Relaxed structures: F-43m BP(110) on R-3c LaAlO3(10-14)

3 cells of BP(110) on 1 of LaAlO3(10-14), with [1-1-2] along [1-210]; the film is strained by −3.5% and −3.6% in the plane and +1.3% along its normal. The learned potential PET-MAD placed the film on the substrate, for up to three pairs of terminations. DFT then relaxed up to 6 Å on each side of the interface, with the rest of the substrate held and the rest of the film rigid, and the same atoms of each slab alone.

The strained slab of F-43m BP(110) alone (42 B and 42 P atoms), relaxed in r2SCAN+rVV10:
84
Lattice="5.3496 0 0 0 7.5583 0 0 0 34.56" pbc="T T F"
P 4.544 0.564 6.523
P 0.978 3.083 6.523
P 2.761 5.602 6.523
B 0.864 1.273 7.047
B 2.647 3.793 7.046
B 4.43 6.312 7.047
B 3.769 1.108 8.338
B 0.203 3.627 8.338
B 1.985 6.146 8.338
P 1.972 0.489 8.362
P 3.755 3.008 8.361
P 0.188 5.528 8.362
P 4.642 0.489 9.971
B 1.095 1.106 10.002
P 1.075 3.009 9.971
B 2.878 3.624 10.001
P 2.858 5.528 9.971
B 4.661 6.144 10.002
P 1.972 0.487 11.61
B 3.774 1.103 11.603
P 3.755 3.006 11.61
B 0.207 3.623 11.603
P 0.19 5.525 11.61
B 1.991 6.143 11.603
P 4.645 0.488 13.225
B 1.098 1.103 13.225
P 1.079 3.007 13.225
B 2.881 3.622 13.225
P 2.862 5.527 13.225
B 4.665 6.141 13.225
P 1.971 0.488 14.846
B 3.773 1.103 14.847
P 3.754 3.007 14.846
B 0.207 3.622 14.847
P 0.187 5.527 14.846
B 1.99 6.141 14.847
P 4.645 0.488 16.467
B 1.098 1.103 16.468
P 1.079 3.007 16.467
B 2.881 3.622 16.468
P 2.862 5.527 16.467
B 4.665 6.141 16.468
P 1.971 0.488 18.089
B 3.773 1.103 18.089
P 3.754 3.007 18.089
B 0.207 3.622 18.089
P 0.187 5.527 18.089
B 1.99 6.141 18.089
P 4.645 0.488 19.71
B 1.098 1.103 19.71
P 1.079 3.007 19.71
B 2.881 3.622 19.71
P 2.862 5.527 19.71
B 4.665 6.141 19.71
P 1.971 0.488 21.331
B 3.773 1.103 21.332
P 3.754 3.007 21.331
B 0.207 3.622 21.332
P 0.187 5.527 21.331
B 1.99 6.141 21.332
P 4.645 0.488 22.953
B 1.098 1.103 22.953
P 1.079 3.007 22.953
B 2.881 3.622 22.953
P 2.862 5.527 22.953
B 4.665 6.141 22.953
P 1.967 0.491 24.583
B 3.774 1.104 24.559
P 3.75 3.011 24.583
B 0.207 3.623 24.559
P 0.184 5.53 24.583
B 1.991 6.143 24.559
P 4.65 0.487 26.191
B 1.097 1.105 26.229
P 1.083 3.006 26.191
B 2.881 3.625 26.229
P 2.866 5.526 26.191
B 4.664 6.144 26.229
B 3.549 1.263 27.506
B 5.332 3.783 27.506
B 1.766 6.302 27.506
P 1.889 0.548 28.02
P 3.672 3.068 28.02
P 0.106 5.587 28.02

The interface (14 Al, 42 B, 14 La, 42 O and 42 P atoms), relaxed in r2SCAN+rVV10:
154
Lattice="5.3496 0 0 0 7.5583 0 0 0 56" pbc="T T F"
O 3.652 3.746 7.583
O 1.693 7.523 7.58
O 0.055 1.879 8.544
La 2.665 1.887 8.547
La 2.684 5.663 8.547
O 5.296 5.656 8.546
Al 5.129 3.759 8.668
Al 0.22 7.539 8.667
O 3.93 0.034 9.725
O 1.417 3.813 9.73
O 4.14 3.696 10.157
O 1.208 7.476 10.156
La 0.002 1.863 11.296
O 2.571 1.865 11.274
Al 2.689 3.753 11.28
O 2.78 5.645 11.272
La 5.347 5.641 11.297
Al 2.66 7.532 11.279
O 4.055 0.058 12.569
O 1.296 3.838 12.571
O 3.959 3.661 12.679
O 1.392 7.439 12.681
O 0.15 1.861 13.954
La 2.675 1.861 13.954
Al 0 3.75 13.954
La 2.675 5.64 13.954
O 5.199 5.64 13.954
Al 0 7.53 13.954
O 3.937 3.647 15.214
O 1.413 7.427 15.214
O 4.087 0.081 15.364
O 1.262 3.861 15.364
La 0 1.868 16.624
O 2.524 1.868 16.624
Al 2.675 3.758 16.624
La 0 5.647 16.624
O 2.825 5.647 16.624
Al 2.675 7.537 16.624
O 4.087 3.655 17.884
O 1.262 7.434 17.884
O 3.937 0.089 18.034
O 1.413 3.868 18.034
O 0.15 1.875 19.294
La 2.675 1.875 19.294
Al 0 3.765 19.294
La 2.675 5.654 19.294
O 5.199 5.654 19.294
Al 0 7.544 19.294
O 4.03 0.054 20.647
O 4.009 3.695 20.64
O 1.33 3.898 20.627
O 1.345 7.43 20.635
O 2.546 1.875 21.868
Al 2.645 3.753 21.948
Al 2.688 0.005 21.974
La 5.33 1.862 21.991
O 2.776 5.658 22.024
La 5.348 5.679 21.951
O 1.282 3.736 23.227
O 4.035 0.155 23.268
O 1.377 0.007 23.427
O 3.922 3.626 23.413
O 5.212 5.654 24.375
La 2.594 1.885 24.591
Al 0.062 3.79 24.584
La 2.688 5.65 24.584
Al 5.232 7.532 24.73
O 0.033 1.893 24.752
O 1.469 4.048 25.82
O 3.703 7.385 25.821
B 1.047 4.767 27.048
P 1.143 6.79 26.986
P 4.524 4.284 27.086
B 3.006 7.425 27.135
P 2.803 1.749 27.371
B 4.493 2.491 27.573
B 0.28 7.328 28.728
P 1.919 4.261 28.781
B 3.728 4.838 28.82
P 3.813 6.736 28.759
P 0.225 1.679 28.862
B 1.966 2.378 28.948
P 4.641 4.22 30.424
B 1.085 4.856 30.421
P 1.116 6.749 30.399
B 2.924 7.361 30.406
P 2.876 1.708 30.489
B 4.67 2.315 30.48
P 1.975 4.231 32.046
P 3.777 6.746 32.043
B 0.233 7.363 32.037
P 0.207 1.702 32.076
B 2 2.327 32.084
B 3.779 4.843 32.05
P 2.876 1.711 33.675
B 4.678 2.326 33.675
P 4.659 4.23 33.675
B 1.112 4.845 33.675
P 1.093 6.75 33.675
B 2.895 7.365 33.675
P 0.201 1.711 35.296
B 2.004 2.326 35.296
P 1.984 4.23 35.296
B 3.787 4.845 35.296
P 3.768 6.75 35.296
B 0.221 7.365 35.296
P 2.876 1.711 36.917
B 4.678 2.326 36.918
P 4.659 4.23 36.917
B 1.112 4.845 36.918
P 1.093 6.75 36.917
B 2.895 7.365 36.918
P 0.201 1.711 38.539
B 2.004 2.326 38.539
P 1.984 4.23 38.539
B 3.787 4.845 38.539
P 3.768 6.75 38.539
B 0.221 7.365 38.539
P 2.876 1.711 40.16
B 4.678 2.326 40.16
P 4.659 4.23 40.16
B 1.112 4.845 40.16
P 1.093 6.75 40.16
B 2.895 7.365 40.16
P 0.201 1.711 41.781
B 2.004 2.326 41.782
P 1.984 4.23 41.781
B 3.787 4.845 41.782
P 3.768 6.75 41.781
B 0.221 7.365 41.782
P 2.876 1.711 43.403
B 4.678 2.326 43.403
P 4.659 4.23 43.403
B 1.112 4.845 43.403
P 1.093 6.75 43.403
B 2.895 7.365 43.403
P 0.198 1.715 45.033
B 2.004 2.327 45.009
P 1.981 4.234 45.033
B 3.788 4.846 45.009
P 3.764 6.753 45.033
B 0.221 7.366 45.009
P 2.88 1.71 46.641
P 4.663 4.229 46.641
P 1.097 6.749 46.641
B 4.678 2.329 46.679
B 1.111 4.848 46.679
B 2.894 7.367 46.679
B 1.78 2.486 47.956
B 3.563 5.006 47.956
B 5.346 7.525 47.956
P 0.119 1.772 48.47
P 1.903 4.291 48.47
P 3.686 6.811 48.47

The interface (14 Al, 42 B, 14 La, 42 O and 42 P atoms), relaxed in r2SCAN+rVV10:
154
Lattice="5.3496 0 0 0 7.5583 0 0 0 56" pbc="T T F"
O 4.331 3.742 7.58
O 4.316 7.544 7.624
O 2.484 1.871 8.488
O 2.603 5.635 8.548
La 5.268 5.641 8.545
La 5.292 1.87 8.581
Al 2.841 3.738 8.671
Al 2.821 7.549 8.693
O 1.307 3.794 9.846
O 1.249 7.492 9.77
O 3.935 3.668 10.097
O 3.873 0.053 10.164
O 0.126 1.863 11.306
La 2.646 1.879 11.331
Al 5.344 3.751 11.287
La 2.647 5.626 11.284
O 5.26 5.645 11.267
Al 0.007 7.535 11.286
O 1.434 7.44 12.528
O 4.011 3.67 12.641
O 1.331 3.849 12.63
O 4.123 0.06 12.748
La 0 1.868 13.962
O 2.524 1.868 13.962
Al 2.675 3.758 13.962
La 0 5.647 13.962
O 2.825 5.647 13.962
Al 2.675 7.537 13.962
O 4.087 3.655 15.221
O 1.262 7.434 15.221
O 3.937 0.089 15.372
O 1.413 3.868 15.372
O 0.15 1.875 16.631
La 2.675 1.875 16.631
Al 0 3.765 16.631
La 2.675 5.654 16.631
O 5.199 5.654 16.631
Al 0 7.544 16.631
O 3.937 3.662 17.891
O 1.413 7.441 17.891
O 4.087 0.096 18.041
O 1.262 3.875 18.041
La 0 1.882 19.301
O 2.524 1.882 19.301
Al 2.675 3.772 19.301
La 0 5.662 19.301
O 2.825 5.662 19.301
Al 2.675 7.551 19.301
O 1.241 7.505 20.536
O 4.1 3.673 20.554
O 3.913 0.09 20.746
O 1.435 3.83 20.75
O 5.276 5.666 21.887
O 0.067 1.89 22.029
La 2.675 1.918 21.961
Al 5.346 3.795 21.983
La 2.692 5.654 21.992
Al 0.005 7.542 21.955
O 3.93 3.846 23.221
O 1.419 7.445 23.186
O 1.241 3.876 23.487
O 4.127 7.502 23.472
O 2.7 1.886 24.385
Al 2.599 0.02 24.588
La 5.329 1.89 24.587
La 0.037 5.693 24.607
Al 2.754 3.759 24.728
O 2.702 5.685 24.753
O 1.165 0.242 25.811
O 4.279 3.593 25.816
B 1.58 0.969 27.045
P 1.486 2.999 26.997
P 3.454 0.495 27.091
B 4.97 3.632 27.135
P 5.175 5.513 27.381
B 3.484 6.258 27.575
B 2.347 3.537 28.735
P 0.707 0.469 28.78
B 4.248 1.046 28.822
P 4.163 2.942 28.761
P 2.403 5.447 28.866
B 0.661 6.145 28.954
P 3.335 0.428 30.427
B 1.541 1.064 30.423
P 1.511 2.957 30.403
B 5.053 3.568 30.408
P 5.101 5.473 30.494
B 3.307 6.081 30.484
P 0.65 0.436 32.048
P 4.198 2.952 32.044
B 2.393 3.567 32.043
B 4.195 1.048 32.055
P 2.418 5.465 32.079
B 0.625 6.09 32.089
P 3.313 0.432 33.679
B 1.511 1.047 33.679
P 1.53 2.952 33.679
B 5.077 3.567 33.679
P 5.097 5.471 33.679
B 3.294 6.086 33.679
P 0.639 0.432 35.3
B 4.186 1.047 35.301
P 4.205 2.952 35.3
B 2.403 3.567 35.301
P 2.422 5.471 35.3
B 0.62 6.086 35.301
P 3.313 0.432 36.922
B 1.511 1.047 36.922
P 1.53 2.952 36.922
B 5.077 3.567 36.922
P 5.097 5.471 36.922
B 3.294 6.086 36.922
P 0.639 0.432 38.543
B 4.186 1.047 38.543
P 4.205 2.952 38.543
B 2.403 3.567 38.543
P 2.422 5.471 38.543
B 0.62 6.086 38.543
P 3.313 0.432 40.164
B 1.511 1.047 40.165
P 1.53 2.952 40.164
B 5.077 3.567 40.165
P 5.097 5.471 40.164
B 3.294 6.086 40.165
P 0.639 0.432 41.786
B 4.186 1.047 41.786
P 4.205 2.952 41.786
B 2.403 3.567 41.786
P 2.422 5.471 41.786
B 0.62 6.086 41.786
P 3.313 0.432 43.407
B 1.511 1.047 43.407
P 1.53 2.952 43.407
B 5.077 3.567 43.407
P 5.097 5.471 43.407
B 3.294 6.086 43.407
P 0.642 0.436 45.037
B 4.185 1.048 45.014
P 4.208 2.955 45.037
B 2.402 3.568 45.014
P 2.425 5.475 45.037
B 0.619 6.087 45.014
P 3.309 0.431 46.645
P 1.526 2.951 46.645
P 5.092 5.47 46.645
B 1.512 1.05 46.683
B 5.078 3.569 46.683
B 3.295 6.089 46.683
B 4.41 1.208 47.96
B 2.627 3.727 47.96
B 0.843 6.247 47.96
P 0.721 0.493 48.474
P 4.287 3.012 48.474
P 2.504 5.532 48.474
